Relaxed structures from a DFT study of interstitial H in amorphous In-Ga-Zn oxide (In:Ga:Zn = 3:1:1)

They can include metastable forms and reference structures, such as a clean host or a free molecule. Learned potentials proposed many of the starting structures, and made any amorphous part.

A periodic cell (Ga14In42O98Zn14), relaxed in r2SCAN:
168
Lattice="12.9117 0 0 0 12.9117 0 0 0 12.9117" pbc="T T T"
O 7.935 2.789 0.018
O 10.708 3.006 0.137
O 12.326 5.738 0.115
O 10.119 7.881 0.254
O 2.179 8.299 0.353
O 0.674 3.245 0.463
O 9.06 5.561 0.768
O 4.926 8.859 0.821
O 7.994 12.468 0.849
O 10.866 12.731 0.754
In 12.143 1.651 0.872
In 6.08 11.341 0.872
Zn 8.596 9.046 0.992
O 0.816 0.303 1.134
In 3.715 6.961 1.06
O 12.048 9.475 1.195
O 3.847 11.494 1.16
In 0.953 5.126 1.439
Ga 7.276 6.097 1.449
In 12.707 11.467 1.432
In 3.875 0.772 1.465
In 7.04 1.515 1.477
In 11.017 6.389 1.617
In 9.285 3.68 1.675
O 3.12 2.789 1.807
O 5.423 5.948 1.8
Zn 0.861 8.551 1.756
O 5.729 0.177 2.343
O 7.477 7.778 2.382
O 9.304 10.215 2.374
In 9.536 12.423 2.441
O 6.103 3.113 2.526
O 10.972 4.5 2.55
O 8.998 1.716 2.551
O 2.801 5.826 2.627
O 0.191 6.912 2.58
In 4.344 4.254 2.682
O 1.108 10.298 2.764
In 5.593 8.715 2.876
O 6.469 10.572 2.907
Zn 2.955 11.041 2.868
O 7.939 5.021 2.952
Zn 10.97 9.56 3.029
O 12.423 1.787 3.159
O 11.449 11.684 3.203
O 2.818 0.14 3.255
O 10.204 7.367 3.314
O 3.61 9.194 3.275
In 1.713 2.144 3.379
O 0.904 4.15 3.438
Zn 8.121 10.258 3.948
Zn 6.298 12.316 3.989
Ga 6.784 4.034 4.08
In 11.852 3.706 4.2
In 8.331 7.082 4.228
In 1.368 6.101 4.28
O 8.323 12.232 4.307
Zn 9.138 2.125 4.429
In 12.226 0.13 4.57
O 5.085 4.665 4.668
O 11.781 8.971 4.699
In 0.696 9.889 4.793
O 3.269 2.48 4.856
Ga 11.257 7.24 4.851
O 7.287 2.454 4.955
O 5.587 8.235 5.042
O 12.243 5.769 5.165
In 3.284 0.354 5.34
O 1.149 0.893 5.306
O 9.973 3.658 5.306
In 3.641 8.91 5.339
O 10.472 0.966 5.401
O 7.461 5.63 5.44
O 1.703 7.942 5.369
O 8.159 8.988 5.374
O 5.139 12.309 5.443
O 2.515 10.74 5.453
Zn 5.636 6.356 5.731
O 12.751 11.472 5.876
O 9.901 7.156 6.14
O 12.477 3.01 6.185
O 1.726 5.203 6.23
In 9.153 12.556 6.298
In 3.501 3.938 6.357
Ga 6.928 2.154 6.702
In 9.058 5.029 6.677
O 3.981 6.223 6.733
O 10.012 10.782 6.701
Ga 0.83 1.838 6.842
Ga 9.515 8.95 6.813
Zn 6.557 9.069 6.856
Zn 10.629 2.428 6.955
In 12.743 4.94 7.092
O 7.449 0.359 7.243
O 5.229 1.748 7.287
Ga 2.422 10.84 7.344
In 2.165 7.098 7.418
O 3.226 9.085 7.495
In 5.342 12.415 7.522
O 3.189 12.494 7.453
O 7.943 3.374 7.602
O 2.209 2.696 7.653
O 6.132 7.297 7.702
In 11.923 10.955 7.657
O 10.876 4.322 7.82
O 4.715 4.199 8.132
O 5.634 10.37 8.081
O 9.917 1.01 8.192
O 11 9.002 8.237
O 8.252 9.173 8.179
O 0.287 6.633 8.285
O 0.939 10.395 8.34
O 0.105 1.091 8.39
Ga 4.884 6.032 8.472
O 8.824 5.75 8.642
Ga 5.03 2.585 8.935
In 7.576 7.419 9.232
Zn 4.24 8.853 9.218
In 7.984 0.733 9.344
Zn 7.434 4.268 9.312
O 3.344 6.889 9.286
Ga 10.221 4.606 9.523
In 11.712 7.51 9.5
In 1.776 1.739 9.559
O 11.417 11.586 9.568
O 5.881 12.782 9.584
In 11.405 0.88 9.798
O 6.222 5.729 9.843
In 9.73 10.042 9.756
O 6.678 2.485 9.923
O 3.809 1.946 10.082
In 6.387 10.757 10.109
O 8.318 11.59 10.202
O 6.034 8.699 10.342
O 11.041 3.051 10.354
O 9.329 7.945 10.381
In 0.935 10.545 10.407
O 2.099 12.577 10.429
O 11.2 5.806 10.556
O 1.347 3.466 10.708
O 2.745 9.275 10.652
O 8.835 4.371 10.864
O 9.351 1.037 10.998
O 12.498 8.809 10.987
In 4.291 0.18 11.119
In 2.522 7.176 11.263
O 12.652 0.963 11.544
Ga 9.451 2.777 11.702
In 12.438 4.059 11.694
Zn 5.54 5.513 11.656
O 4.94 11.132 11.681
In 9.243 6.401 11.793
O 10.203 10.373 11.82
Zn 6.175 2.626 11.873
O 4.499 7.112 11.949
Ga 1.287 0.102 12.169
O 4.776 3.883 12.204
Ga 6.04 8.339 12.242
In 9.354 12.198 12.197
In 2.725 3.333 12.36
Ga 11.342 9.087 12.438
O 1.153 11.076 12.449
O 2.858 1.126 12.508
O 7.101 6.757 12.494
O 5.574 0.945 12.728
O 2.367 5.552 12.694
O 7.226 9.772 12.749
In 3.229 10.079 12.654

A periodic cell (Ga14HIn42O98Zn14, charge +1), relaxed in r2SCAN:
169
Lattice="12.9117 0 0 0 12.9117 0 0 0 12.9117" pbc="T T T"
O 0.632 3.447 0.048
O 2.375 5.521 0.034
O 10.671 3.138 0.072
O 12.473 6.145 0.148
O 10.076 7.947 0.302
In 12.098 1.74 0.626
O 2.103 8.341 0.704
O 8.039 12.461 0.746
O 10.918 12.757 0.682
O 9.053 5.631 0.812
O 4.869 8.785 0.843
In 6.113 11.307 0.844
In 3.718 6.881 1.023
Zn 8.544 8.998 1.087
O 0.834 0.56 1.226
O 3.863 11.524 1.154
O 12.066 9.567 1.317
In 3.992 0.826 1.439
In 7.08 1.512 1.412
In 0.883 5.133 1.523
Ga 7.176 5.994 1.482
In 12.757 11.604 1.484
O 3.024 2.799 1.696
In 9.338 3.718 1.658
In 10.99 6.531 1.658
O 5.336 5.794 1.82
Zn 0.834 8.675 2.13
O 5.817 0.112 2.258
O 11.083 4.585 2.412
O 7.421 7.698 2.389
O 9.299 10.236 2.38
In 9.532 12.448 2.355
O 9.005 1.719 2.489
O 5.855 2.912 2.497
O 0.145 6.949 2.697
O 7.861 4.768 2.831
O 2.808 5.856 2.781
In 4.16 4.176 2.869
In 5.548 8.729 2.865
O 1.103 10.496 2.927
O 6.467 10.564 2.916
Zn 3.004 11.159 2.929
O 12.209 1.821 3.098
In 1.511 1.999 3.083
Zn 10.99 9.678 3.091
O 2.928 0.241 3.208
O 11.398 11.75 3.198
O 0.86 4.081 3.349
O 10.204 7.461 3.368
O 3.63 9.361 3.353
Ga 6.727 3.805 3.923
Zn 8.112 10.294 3.935
Zn 6.262 12.327 3.972
In 11.803 3.721 4.131
In 1.366 6.067 4.314
In 8.339 7.261 4.259
O 8.31 12.245 4.29
Zn 9.172 2.083 4.386
O 3.229 2.804 4.454
In 12.148 0.165 4.583
O 5.231 4.586 4.732
O 11.852 9.054 4.721
O 7.306 2.326 4.881
Ga 11.337 7.319 4.854
O 5.631 8.207 4.974
In 0.729 10.03 4.972
O 1.127 0.947 5.065
O 12.217 5.753 5.077
In 3.372 0.803 5.23
O 9.97 3.656 5.251
O 7.582 5.736 5.347
O 1.737 7.936 5.312
In 3.679 8.901 5.367
O 8.222 9.081 5.411
O 5.038 12.524 5.386
O 10.42 0.964 5.461
Zn 5.716 6.328 5.627
O 2.546 10.7 5.697
O 12.667 11.591 6.005
O 12.449 3.041 6.171
In 3.56 3.974 6.195
O 10.029 7.226 6.193
In 9.188 12.418 6.238
O 1.692 5.07 6.274
Ga 0.843 1.89 6.643
In 9.065 5.088 6.624
O 3.975 6.16 6.571
Ga 7.04 2.131 6.659
Zn 6.58 9.019 6.792
Ga 9.567 8.92 6.883
O 10.066 10.736 6.921
O 2.645 2.01 7.024
Zn 10.575 2.454 6.96
In 12.633 5.013 7.01
O 7.593 0.37 7.233
O 5.343 1.73 7.238
In 2.165 7.096 7.295
In 5.456 12.443 7.438
O 7.992 3.399 7.527
O 3.391 8.858 7.549
O 6.139 7.192 7.56
Ga 2.586 10.539 7.57
O 10.822 4.388 7.791
O 0.155 6.881 7.809
O 5.959 10.495 7.847
In 11.988 10.919 7.837
O 3.378 12.149 7.921
O 4.542 4.118 8.085
O 8.276 9.017 8.19
O 10.07 1.078 8.301
O 0.333 1.222 8.302
Ga 4.895 5.938 8.275
O 0.994 10.183 8.432
O 8.748 5.764 8.611
O 11.051 8.995 8.594
In 2.272 0.729 8.861
Ga 5.043 2.547 8.889
O 3.27 6.625 9.177
In 7.414 7.348 9.203
In 8.08 0.684 9.34
Zn 7.424 4.247 9.251
Ga 10.161 4.718 9.495
In 12.155 7.443 9.568
O 5.964 12.782 9.568
O 6.108 5.661 9.743
H 2.716 6.056 9.749
O 11.961 11.785 9.721
In 11.632 1.056 9.778
O 3.74 1.779 9.885
O 6.673 2.484 9.865
In 9.527 9.766 9.863
In 6.317 10.71 9.963
Zn 3.949 8.268 10.168
O 8.341 11.522 10.194
O 11.244 3.285 10.307
O 5.891 8.689 10.345
O 0.744 6.016 10.457
In 0.79 10.634 10.517
O 2.176 12.374 10.543
O 10.896 6.061 10.586
O 8.671 8.046 10.691
O 8.799 4.338 10.802
O 9.422 1.094 10.989
O 2.426 9.164 10.966
In 4.408 0.177 11.138
O 12.603 8.726 11.272
O 12.76 1.061 11.565
In 12.371 4.601 11.56
Zn 5.361 5.578 11.554
Ga 9.401 2.817 11.688
O 10.335 10.391 11.722
O 4.971 11.108 11.675
Zn 6.199 2.707 11.813
In 9.084 6.433 11.842
O 4.353 7.189 11.847
O 4.674 3.859 11.884
In 1.312 7.309 11.97
In 9.426 12.192 12.106
Ga 1.363 0.179 12.187
Ga 6.028 8.299 12.264
O 2.926 1.169 12.463
O 6.932 6.623 12.539
In 2.79 3.361 12.567
Ga 11.33 9.15 12.592
O 1.096 11.216 12.615
O 5.597 1.042 12.703
O 7.197 9.693 12.825
In 3.176 10.069 12.756
O 7.898 2.853 12.903

A periodic cell (Ga14HIn42O98Zn14, charge +1), relaxed in HSE06:
169
Lattice="12.9117 0 0 0 12.9117 0 0 0 12.9117" pbc="T T T"
O 7.808 2.891 0.029
O 0.62 3.461 0.022
O 10.597 3.065 0.083
O 2.355 5.529 0.058
O 12.462 6.138 0.141
O 10.09 7.942 0.305
In 12.088 1.739 0.536
O 2.114 8.348 0.714
O 8.039 12.463 0.74
O 10.911 12.751 0.661
O 9.056 5.62 0.812
In 6.114 11.31 0.84
O 4.865 8.753 0.861
In 3.715 6.864 1.029
Zn 8.546 8.978 1.097
O 3.86 11.522 1.146
O 0.792 0.594 1.22
O 12.069 9.599 1.3
In 3.987 0.831 1.435
In 7.062 1.507 1.423
In 0.864 5.137 1.514
Ga 7.163 5.977 1.483
In 12.749 11.632 1.476
O 3.009 2.798 1.705
In 9.34 3.718 1.685
In 10.987 6.515 1.655
O 5.323 5.744 1.78
Zn 0.823 8.688 2.122
O 5.807 0.1 2.243
In 9.534 12.457 2.333
O 11.078 4.577 2.415
O 7.397 7.677 2.41
O 9.303 10.241 2.373
O 8.984 1.715 2.493
O 5.816 2.872 2.514
O 0.145 6.945 2.673
O 7.836 4.735 2.821
O 2.824 5.863 2.8
In 4.145 4.174 2.874
In 5.54 8.742 2.872
O 1.083 10.515 2.925
O 6.455 10.564 2.909
Zn 2.983 11.175 2.917
In 1.489 2.003 3.084
Zn 11.005 9.714 3.067
O 2.919 0.266 3.193
O 12.217 1.826 3.178
O 11.392 11.791 3.191
O 0.85 4.093 3.324
O 3.634 9.388 3.348
O 10.193 7.433 3.361
Ga 6.704 3.767 3.909
Zn 8.103 10.293 3.909
Zn 6.243 12.325 3.965
In 11.81 3.729 4.14
In 1.36 6.07 4.296
In 8.343 7.265 4.259
O 8.301 12.237 4.273
Zn 9.179 2.075 4.398
O 3.213 2.825 4.457
In 12.14 0.178 4.61
O 5.238 4.581 4.723
O 11.871 9.046 4.666
Ga 11.331 7.327 4.839
O 7.313 2.323 4.892
O 5.59 8.206 4.974
In 0.707 10.054 4.964
O 1.137 0.931 5.081
O 12.22 5.768 5.069
In 3.376 0.832 5.206
O 9.983 3.653 5.251
O 1.729 7.924 5.299
In 3.642 8.905 5.339
O 7.603 5.768 5.367
O 8.198 9.084 5.396
O 5.032 12.558 5.393
O 10.401 0.941 5.498
Zn 5.716 6.325 5.625
O 2.514 10.696 5.689
O 12.622 11.575 6.009
O 12.471 3.05 6.186
In 3.556 3.985 6.194
O 1.691 5.078 6.249
O 10.042 7.26 6.187
In 9.167 12.373 6.197
Ga 0.873 1.904 6.638
In 9.059 5.078 6.636
O 3.982 6.133 6.583
Ga 7.063 2.114 6.668
Zn 6.543 8.998 6.805
Ga 9.528 8.931 6.856
O 10.058 10.727 6.927
O 2.677 2.011 7.008
Zn 10.582 2.463 6.97
In 12.637 5.028 6.995
O 7.636 0.359 7.243
O 5.381 1.707 7.261
In 2.179 7.086 7.274
In 5.455 12.44 7.443
O 8 3.393 7.522
O 3.378 8.856 7.498
O 6.132 7.18 7.578
Ga 2.575 10.53 7.556
O 10.824 4.422 7.767
O 0.189 6.86 7.835
O 5.983 10.506 7.85
In 11.983 10.913 7.861
O 3.388 12.122 7.925
O 4.548 4.1 8.078
O 8.282 8.985 8.196
O 0.389 1.23 8.295
Ga 4.895 5.917 8.286
O 10.095 1.152 8.377
O 0.998 10.191 8.441
O 8.756 5.738 8.628
O 11.072 9.022 8.646
In 2.305 0.713 8.847
Ga 5.058 2.54 8.89
O 3.282 6.636 9.171
In 7.42 7.316 9.202
In 8.096 0.668 9.344
Zn 7.457 4.233 9.263
Ga 10.221 4.698 9.502
In 12.179 7.467 9.57
O 5.98 12.772 9.57
O 6.114 5.644 9.747
H 2.7 6.097 9.738
O 12.014 11.824 9.709
In 11.699 1.103 9.752
O 3.763 1.748 9.873
O 6.674 2.487 9.878
In 9.506 9.728 9.872
In 6.318 10.709 9.963
O 11.419 3.344 10.241
Zn 3.955 8.254 10.202
O 8.343 11.495 10.19
O 5.895 8.697 10.364
O 0.789 6.08 10.468
In 0.809 10.656 10.518
O 2.203 12.379 10.544
O 10.915 6.082 10.569
O 8.657 8.012 10.696
O 8.864 4.298 10.797
O 9.343 1.092 11.028
O 2.442 9.186 10.99
In 4.409 0.164 11.139
O 12.618 8.741 11.284
O 12.783 1.057 11.541
In 12.445 4.651 11.508
Zn 5.362 5.572 11.556
O 10.321 10.382 11.712
O 4.991 11.116 11.687
Zn 6.13 2.694 11.811
Ga 9.274 2.781 11.76
In 9.111 6.418 11.845
O 4.622 3.864 11.868
O 4.359 7.181 11.864
In 1.31 7.345 11.993
In 9.418 12.178 12.097
Ga 1.379 0.181 12.18
Ga 6.034 8.285 12.278
O 2.924 1.176 12.471
O 6.944 6.615 12.549
In 2.772 3.366 12.592
Ga 11.33 9.158 12.586
O 1.097 11.24 12.615
O 5.577 1.032 12.711
In 3.189 10.064 12.769
O 7.183 9.681 12.859

A periodic cell (Ga14HIn42O98Zn14, charge +1), relaxed in r2SCAN:
169
Lattice="12.9117 0 0 0 12.9117 0 0 0 12.9117" pbc="T T T"
O 7.927 2.822 0.014
O 2.455 5.429 0.032
O 10.697 3.137 0.066
O 0.646 3.429 0.069
O 12.261 5.961 0.165
O 10.115 7.941 0.313
O 2.127 8.242 0.462
In 12.113 1.723 0.653
O 10.911 12.772 0.694
O 9.033 5.632 0.821
O 4.883 8.811 0.827
O 8.019 12.466 0.786
In 6.094 11.293 0.862
Zn 8.558 9.036 1.045
In 3.697 6.908 1.117
O 0.848 0.519 1.195
O 3.835 11.469 1.171
O 12.064 9.571 1.297
In 3.931 0.745 1.469
In 7.046 1.514 1.454
In 0.943 5.13 1.499
Ga 7.175 6.024 1.511
In 12.79 11.583 1.476
In 9.31 3.703 1.648
O 3.042 2.759 1.732
In 10.892 6.522 1.757
O 5.342 5.851 1.907
Zn 0.872 8.623 1.883
O 5.78 0.109 2.286
O 11.043 4.564 2.43
O 7.443 7.727 2.4
O 9.298 10.238 2.388
In 9.542 12.451 2.374
O 8.999 1.719 2.507
O 5.899 2.966 2.536
O 0.159 6.914 2.575
O 2.793 5.831 2.802
In 4.172 4.156 2.907
O 7.882 4.812 2.863
In 5.567 8.707 2.863
O 1.126 10.399 2.856
O 6.456 10.558 2.94
Zn 3.009 11.069 2.947
O 12.254 1.802 3.107
Zn 11 9.682 3.077
In 1.54 2.011 3.151
O 11.429 11.74 3.19
O 2.897 0.187 3.266
O 3.608 9.206 3.317
O 0.845 4.094 3.35
O 10.142 7.461 3.438
Ga 6.747 3.874 3.978
Zn 8.118 10.301 3.953
Zn 6.269 12.328 3.99
In 11.797 3.708 4.133
In 1.331 6.08 4.321
In 8.265 7.286 4.316
O 8.321 12.254 4.306
Zn 9.162 2.082 4.399
O 3.23 2.781 4.492
In 12.18 0.134 4.598
O 11.836 9.033 4.706
O 5.207 4.6 4.779
O 7.306 2.363 4.908
Ga 11.27 7.329 4.921
In 0.739 9.953 4.897
O 5.656 8.196 5
O 1.129 0.957 5.13
O 12.195 5.783 5.075
In 3.356 0.768 5.305
O 9.963 3.656 5.262
O 10.449 0.965 5.446
O 7.549 5.715 5.381
O 1.71 7.91 5.389
In 3.674 8.789 5.358
O 5.071 12.541 5.416
O 8.204 9.108 5.456
O 2.584 10.64 5.564
Zn 5.705 6.327 5.736
O 12.726 11.528 5.971
O 12.43 3.07 6.172
In 3.546 4.001 6.232
O 9.978 7.226 6.248
O 1.669 5.085 6.283
In 9.198 12.459 6.269
In 9.052 5.071 6.639
O 3.942 6.211 6.612
Ga 0.83 1.944 6.672
Ga 7.008 2.138 6.675
Zn 6.575 9.066 6.838
Ga 9.563 8.935 6.949
O 10.071 10.752 6.893
Zn 10.573 2.458 6.961
In 12.612 5.04 7.018
O 2.613 2.122 7.082
O 7.56 0.365 7.239
O 5.316 1.748 7.269
In 2.158 7.071 7.418
Ga 2.521 10.65 7.428
In 5.442 12.443 7.47
O 7.996 3.377 7.556
O 6.079 7.253 7.628
O 3.377 8.978 7.566
O 3.275 12.302 7.686
O 10.809 4.39 7.801
In 11.984 10.898 7.805
O 0.142 6.864 7.903
O 5.835 10.472 7.95
O 4.566 4.172 8.11
O 8.241 9.08 8.226
O 10.049 1.042 8.263
O 0.303 1.231 8.306
Ga 4.808 6.006 8.414
O 1.002 10.22 8.371
O 8.727 5.771 8.614
O 11.015 8.979 8.564
In 2.257 0.789 8.87
Ga 5.027 2.59 8.911
In 7.415 7.367 9.224
In 8.068 0.713 9.332
Zn 7.4 4.259 9.258
O 3.303 6.805 9.26
Zn 4.066 8.7 9.441
Ga 10.13 4.726 9.496
O 5.941 12.79 9.58
In 12.156 7.446 9.669
O 11.927 11.745 9.703
In 11.608 1.001 9.767
O 6.13 5.678 9.788
O 3.733 1.809 9.912
O 6.673 2.479 9.871
In 9.56 9.798 9.887
In 6.369 10.742 10.047
O 8.353 11.561 10.191
O 11.198 3.236 10.275
O 5.862 8.718 10.341
In 0.818 10.582 10.481
O 2.185 12.372 10.495
O 0.656 6.041 10.64
O 10.889 6.022 10.609
O 8.704 8.051 10.69
O 8.784 4.334 10.815
O 2.619 9.227 10.76
O 9.422 1.1 10.976
In 4.412 0.196 11.153
O 12.539 8.837 11.202
In 2.336 7.043 11.298
O 12.76 1.067 11.548
In 12.386 4.452 11.512
Zn 5.431 5.537 11.604
Ga 9.421 2.818 11.684
O 4.989 11.142 11.709
Zn 6.241 2.67 11.826
O 10.235 10.406 11.792
O 4.727 3.822 11.906
In 9.092 6.44 11.854
O 4.354 7.094 11.934
In 9.394 12.234 12.136
Ga 1.353 0.151 12.154
Ga 5.982 8.306 12.24
O 2.919 1.135 12.471
In 2.846 3.311 12.594
O 6.931 6.654 12.558
H 12.632 6.696 12.561
Ga 11.333 9.191 12.566
O 1.124 11.185 12.569
O 5.593 1.034 12.733
In 3.186 10.028 12.691
O 7.191 9.703 12.791

A periodic cell (Ga14HIn42O98Zn14, charge +1), relaxed in HSE06:
169
Lattice="12.9117 0 0 0 12.9117 0 0 0 12.9117" pbc="T T T"
O 7.879 2.844 0.035
O 0.642 3.443 0.041
O 2.443 5.435 0.042
O 10.651 3.092 0.085
O 12.242 5.939 0.165
O 10.13 7.937 0.32
O 2.143 8.253 0.469
In 12.103 1.717 0.579
O 10.904 12.766 0.675
O 9.027 5.632 0.831
O 4.879 8.781 0.844
O 8.023 12.463 0.773
In 6.096 11.292 0.859
In 3.696 6.897 1.11
Zn 8.561 9.019 1.06
O 0.812 0.544 1.186
O 3.838 11.472 1.151
O 12.07 9.602 1.276
In 7.041 1.503 1.448
In 3.942 0.761 1.458
In 0.94 5.14 1.49
Ga 7.154 6.01 1.519
In 12.786 11.605 1.47
O 3.026 2.765 1.732
In 9.3 3.7 1.664
In 10.885 6.505 1.764
O 5.319 5.799 1.866
Zn 0.864 8.635 1.871
O 5.78 0.094 2.263
O 7.41 7.704 2.433
O 9.304 10.241 2.389
In 9.542 12.455 2.353
O 8.98 1.71 2.507
O 5.845 2.906 2.541
O 11.008 4.561 2.458
O 0.156 6.912 2.551
O 7.839 4.762 2.845
O 2.794 5.843 2.808
In 4.154 4.161 2.903
In 5.553 8.724 2.876
O 1.111 10.421 2.859
O 6.448 10.559 2.937
Zn 2.994 11.088 2.918
In 1.519 2.021 3.138
Zn 11.022 9.715 3.057
O 2.897 0.219 3.237
O 12.261 1.809 3.163
O 11.425 11.777 3.179
O 0.831 4.109 3.323
O 3.615 9.249 3.334
O 10.135 7.441 3.438
Ga 6.712 3.812 3.949
Zn 8.112 10.301 3.936
Zn 6.249 12.329 3.982
In 11.804 3.713 4.139
In 1.328 6.085 4.309
In 8.274 7.304 4.327
O 8.311 12.248 4.289
Zn 9.172 2.078 4.404
O 3.207 2.816 4.483
In 12.173 0.147 4.612
O 11.867 9.024 4.655
O 5.217 4.591 4.766
O 7.314 2.35 4.914
Ga 11.272 7.34 4.908
In 0.733 9.978 4.899
O 5.617 8.199 5.008
O 1.139 0.944 5.129
O 12.204 5.798 5.069
In 3.367 0.816 5.257
O 9.979 3.648 5.272
O 7.575 5.758 5.401
O 1.721 7.898 5.387
In 3.652 8.809 5.355
O 5.054 12.577 5.417
O 10.434 0.942 5.471
O 8.195 9.115 5.453
O 2.556 10.631 5.6
Zn 5.708 6.323 5.733
O 12.684 11.52 5.97
O 12.455 3.077 6.181
In 3.547 4.011 6.231
In 9.177 12.419 6.225
O 1.67 5.087 6.266
O 10.005 7.257 6.25
In 9.05 5.063 6.645
O 3.951 6.175 6.626
Ga 0.86 1.949 6.66
Ga 7.036 2.125 6.682
Zn 6.564 9.047 6.849
O 10.064 10.752 6.906
O 2.652 2.092 7.048
Zn 10.583 2.465 6.968
In 12.617 5.053 7.003
Ga 9.556 8.941 6.953
O 7.599 0.358 7.245
O 5.354 1.731 7.283
In 2.174 7.055 7.409
O 8.002 3.38 7.548
Ga 2.518 10.626 7.459
In 5.438 12.449 7.47
O 6.068 7.244 7.648
O 3.376 8.959 7.57
O 10.818 4.42 7.789
In 11.977 10.903 7.822
O 3.305 12.245 7.762
O 0.174 6.84 7.932
O 5.866 10.492 7.938
O 4.562 4.149 8.11
O 8.244 9.046 8.234
O 10.074 1.102 8.323
O 0.356 1.261 8.307
Ga 4.806 5.981 8.421
O 0.99 10.218 8.386
O 8.733 5.754 8.621
O 11.01 8.997 8.59
In 2.283 0.768 8.86
Ga 5.042 2.576 8.91
In 7.413 7.338 9.224
In 8.087 0.7 9.335
Zn 7.426 4.247 9.266
O 3.305 6.791 9.259
Ga 10.167 4.725 9.501
Zn 4.071 8.673 9.453
O 5.958 12.789 9.579
In 11.656 1.036 9.747
In 12.167 7.47 9.666
O 11.976 11.789 9.688
O 6.132 5.66 9.788
O 3.751 1.779 9.898
O 6.681 2.479 9.876
In 9.525 9.76 9.899
In 6.361 10.749 10.031
O 8.351 11.54 10.188
O 11.29 3.276 10.252
O 5.868 8.73 10.353
In 0.82 10.601 10.485
O 2.195 12.379 10.504
O 10.895 6.05 10.597
O 0.663 6.095 10.666
O 8.678 8.02 10.7
O 8.826 4.319 10.816
O 2.625 9.235 10.774
O 9.378 1.102 11.002
In 4.415 0.189 11.153
O 12.537 8.864 11.192
In 2.342 7.069 11.308
O 12.774 1.063 11.532
In 12.435 4.486 11.477
Zn 5.421 5.539 11.603
Ga 9.357 2.801 11.726
O 5.006 11.15 11.708
Zn 6.201 2.669 11.821
O 10.222 10.397 11.777
O 4.691 3.827 11.892
In 9.107 6.429 11.866
O 4.348 7.097 11.932
Ga 1.366 0.155 12.149
In 9.392 12.224 12.124
Ga 5.988 8.3 12.25
O 2.921 1.142 12.475
In 2.835 3.317 12.608
O 6.929 6.647 12.571
H 12.609 6.679 12.574
Ga 11.332 9.198 12.557
O 1.128 11.202 12.571
O 5.579 1.035 12.733
In 3.194 10.025 12.692
O 7.178 9.689 12.83
